Relaxed crystal structures

RbAu4In2 (I4/mcm), relaxed in r2SCAN+rVV10:
{"group": "I4/mcm", "cell": {"a": 8.814, "c": 8.337}, "sites": [["Rb", "4a", 0, 0, 0.25], ["Au", "16l", 0.1509, 0.6509, 0.165], ["In", "8h", 0.3563, 0.8563, 0]]}

Rb4Pt2In (R-3m), relaxed in r2SCAN+rVV10:
{"group": "R-3m", "cell": {"a": 5.754, "c": 29.04}, "sites": [["In", "3a", 0, 0, 0], ["Pt", "6c", 0, 0, 0.0889], ["Rb", "6c", 0, 0, 0.2105], ["Rb", "6c", 0, 0, 0.3957]]}

Rb3In2As3 (P-62m), relaxed in r2SCAN+rVV10:
{"group": "P-62m", "cell": {"a": 7.86, "c": 5.167}, "sites": [["In", "2c", "1/3", "2/3", 0], ["As", "3f", 0.3385, 0, 0], ["Rb", "3g", 0.7082, 0, 0.5]]}

Rb3InAs2 (R-3m), relaxed in r2SCAN+rVV10:
{"group": "R-3m", "cell": {"a": 6.062, "c": 23.574}, "sites": [["In", "3a", 0, 0, 0], ["As", "6c", 0, 0, 0.1031], ["Rb", "6c", 0, 0, 0.2505], ["Rb", "3b", 0, 0, 0.5]]}

Rb3InP2 (R-3m), relaxed in r2SCAN+rVV10:
{"group": "R-3m", "cell": {"a": 5.953, "c": 23.138}, "sites": [["In", "3a", 0, 0, 0], ["P", "6c", 0, 0, 0.1012], ["Rb", "6c", 0, 0, 0.2479], ["Rb", "3b", 0, 0, 0.5]]}

Rb3In2P3 (P-62m), relaxed in r2SCAN+rVV10:
{"group": "P-62m", "cell": {"a": 7.697, "c": 5.025}, "sites": [["In", "2c", "1/3", "2/3", 0], ["P", "3f", 0.3486, 0, 0], ["Rb", "3g", 0.7164, 0, 0.5]]}

Rb3InN2 (R-3m), relaxed in PBE:
{"group": "R-3m", "cell": {"a": 5.544, "c": 20.253}, "sites": [["In", "3a", 0, 0, 0], ["N", "6c", 0, 0, 0.0983], ["Rb", "6c", 0, 0, 0.2376], ["Rb", "3b", 0, 0, 0.5]]}

Rb3InO3 (P63/m), relaxed in r2SCAN+rVV10:
{"group": "P6_3/m", "cell": {"a": 8.164, "c": 5.835}, "sites": [["In", "2c", "1/3", "2/3", 0.25], ["O", "6h", 0.3084, 0.4101, 0.25], ["Rb", "6h", 0.3502, 0.0886, 0.25]]}

Rb4InP2I (R-3m), relaxed in r2SCAN+rVV10:
{"group": "R-3m", "cell": {"a": 5.885, "c": 32.708}, "sites": [["In", "3a", 0, 0, 0], ["P", "6c", 0, 0, 0.0718], ["Rb", "6c", 0, 0, 0.2145], ["Rb", "6c", 0, 0, 0.3885], ["I", "3b", 0, 0, 0.5]]}

Rb3InGaP3 (P-6), relaxed in r2SCAN+rVV10:
{"group": "P-6", "cell": {"a": 7.482, "c": 5.056}, "sites": [["In", "1c", "1/3", "2/3", 0], ["Ga", "1e", "2/3", "1/3", 0], ["P", "3j", 0.3633, 0.0167, 0], ["Rb", "3k", 0.7151, 0.0037, 0.5]]}

RbInGe (P63/mmc), relaxed in r2SCAN+rVV10:
{"group": "P6_3/mmc", "cell": {"a": 4.542, "c": 11.416}, "sites": [["Rb", "2a", 0, 0, 0], ["In", "2c", "1/3", "2/3", 0.25], ["Ge", "2d", "1/3", "2/3", 0.75]]}
